Relaxed structures: P4/nmm NdOBr(001) on F-43m InP(110)

3 cells of NdOBr(001) on 2 of InP(110), with [100] along [1-10]; the film is strained by +2.9% and −3.0% in the plane and +0.4% along its normal. The learned potential PET-MAD placed the film on the substrate, for up to three pairs of terminations. DFT then relaxed up to 6 Å on each side of the interface, with the rest of the substrate held and the rest of the film rigid, and the same atoms of each slab alone.

The interface (18 Br, 22 In, 18 Nd, 18 O and 22 P atoms), relaxed in r2SCAN+rVV10:
98
Lattice="4.162 0 0 0 11.772 0 0 0 57.6" pbc="T T F"
P 2.079 4.235 6.611
P 2.079 10.121 6.611
In 4.16 5.468 7.272
In 4.16 11.354 7.272
In 2.084 2.93 8.831
In 2.084 8.816 8.831
P 0.002 1.466 8.931
P 0.002 7.352 8.931
P 2.082 4.383 10.965
In 0.002 5.865 11.025
P 2.082 10.269 10.965
In 0.002 11.752 11.025
P 0 1.472 13.071
In 2.081 2.943 13.071
P 0 7.358 13.071
In 2.081 8.829 13.071
In 0 0 15.152
P 2.081 4.415 15.152
In 0 5.886 15.152
P 2.081 10.3 15.152
P 0 1.472 17.233
In 2.081 2.943 17.233
P 0 7.358 17.233
In 2.081 8.829 17.233
In 0 0 19.314
P 2.081 4.415 19.314
In 0 5.886 19.314
P 2.081 10.3 19.314
P 0 1.472 21.395
In 2.081 2.943 21.395
P 0 7.358 21.395
In 2.081 8.829 21.395
In 4.16 5.806 23.413
In 4.16 0.05 23.495
P 2.079 4.334 23.532
P 2.079 10.343 23.462
P 4.157 7.388 25.397
In 2.076 8.816 25.509
P 4.157 1.475 25.657
In 2.076 2.977 25.76
In 4.155 5.712 27.245
In 4.156 11.269 27.246
P 2.075 9.96 27.767
P 2.074 4.459 27.854
Br 4.157 7.219 29.994
Br 4.157 3.19 30.295
Br 4.157 11.368 30.279
Nd 2.076 9.236 31.646
Nd 2.076 5.254 31.672
Nd 2.076 1.404 31.849
O 4.157 5.305 32.834
O 2.076 7.262 32.84
O 4.157 9.21 32.787
O 2.076 11.142 32.949
O 4.157 1.375 33.006
O 2.076 3.377 33.002
Nd 4.157 7.261 34.014
Nd 4.157 3.372 34.146
Nd 4.157 11.145 34.111
Br 2.076 1.375 35.609
Br 2.076 5.299 35.609
Br 2.076 9.223 35.609
Br 4.156 3.337 37.732
Br 4.156 7.261 37.732
Br 4.156 11.185 37.732
Nd 2.076 1.375 39.25
Nd 2.076 5.298 39.25
Nd 2.076 9.223 39.25
O 4.157 1.375 40.414
O 4.157 5.298 40.414
O 4.157 9.223 40.414
O 2.075 3.337 40.458
O 2.075 7.261 40.458
O 2.075 11.185 40.458
Nd 4.157 3.337 41.622
Nd 4.157 7.261 41.622
Nd 4.157 11.185 41.622
Br 2.076 1.375 43.141
Br 2.076 5.299 43.141
Br 2.076 9.223 43.141
Br 4.156 3.337 45.264
Br 4.156 7.261 45.264
Br 4.156 11.185 45.264
Nd 2.077 1.377 46.797
Nd 2.077 5.301 46.797
Nd 2.077 9.225 46.797
O 0 1.376 48.028
O 0 5.3 48.028
O 0 9.224 48.028
O 2.081 3.338 48.06
O 2.081 7.262 48.06
O 2.081 11.186 48.06
Nd 4.159 3.338 49.285
Nd 4.159 7.262 49.285
Nd 4.159 11.186 49.285
Br 2.075 1.378 50.913
Br 2.075 5.302 50.913
Br 2.075 9.226 50.913

The strained slab of P4/nmm NdOBr(001) alone (18 Br, 18 Nd and 18 O atoms), relaxed in r2SCAN+rVV10:
54
Lattice="4.162 0 0 0 11.772 0 0 0 34.56" pbc="T T F"
Br 4.154 3.351 6.947
Br 4.154 7.275 6.947
Br 4.154 11.199 6.947
Nd 2.073 1.388 8.56
Nd 2.073 5.312 8.56
Nd 2.073 9.236 8.56
O 4.155 1.389 9.714
O 4.155 5.312 9.714
O 4.155 9.236 9.714
O 2.074 3.351 9.768
O 2.074 7.275 9.768
O 2.074 11.199 9.768
Nd 4.154 3.351 10.927
Nd 4.154 7.275 10.927
Nd 4.154 11.198 10.927
Br 2.073 1.388 12.452
Br 2.073 5.312 12.452
Br 2.073 9.236 12.452
Br 4.154 3.35 14.575
Br 4.154 7.274 14.575
Br 4.154 11.198 14.575
Nd 2.073 1.388 16.094
Nd 2.073 5.312 16.094
Nd 2.073 9.236 16.094
O 4.154 1.388 17.258
O 2.073 3.35 17.301
O 4.154 5.312 17.258
O 2.073 7.274 17.301
O 4.154 9.236 17.258
O 2.073 11.198 17.301
Nd 4.154 3.35 18.465
Nd 4.154 7.274 18.465
Nd 4.154 11.198 18.465
Br 2.073 1.388 19.984
Br 2.073 5.312 19.984
Br 2.073 9.236 19.984
Br 4.154 3.35 22.107
Br 4.154 7.274 22.107
Br 4.154 11.198 22.107
Nd 2.075 1.39 23.641
Nd 2.075 5.314 23.641
Nd 2.075 9.238 23.641
O 4.159 1.389 24.871
O 2.078 3.351 24.903
O 4.159 5.313 24.871
O 2.078 7.275 24.903
O 4.159 9.237 24.871
O 2.078 11.199 24.903
Nd 4.156 3.351 26.128
Nd 4.156 7.275 26.128
Nd 4.156 11.199 26.128
Br 2.072 1.391 27.756
Br 2.072 5.316 27.756
Br 2.072 9.239 27.756
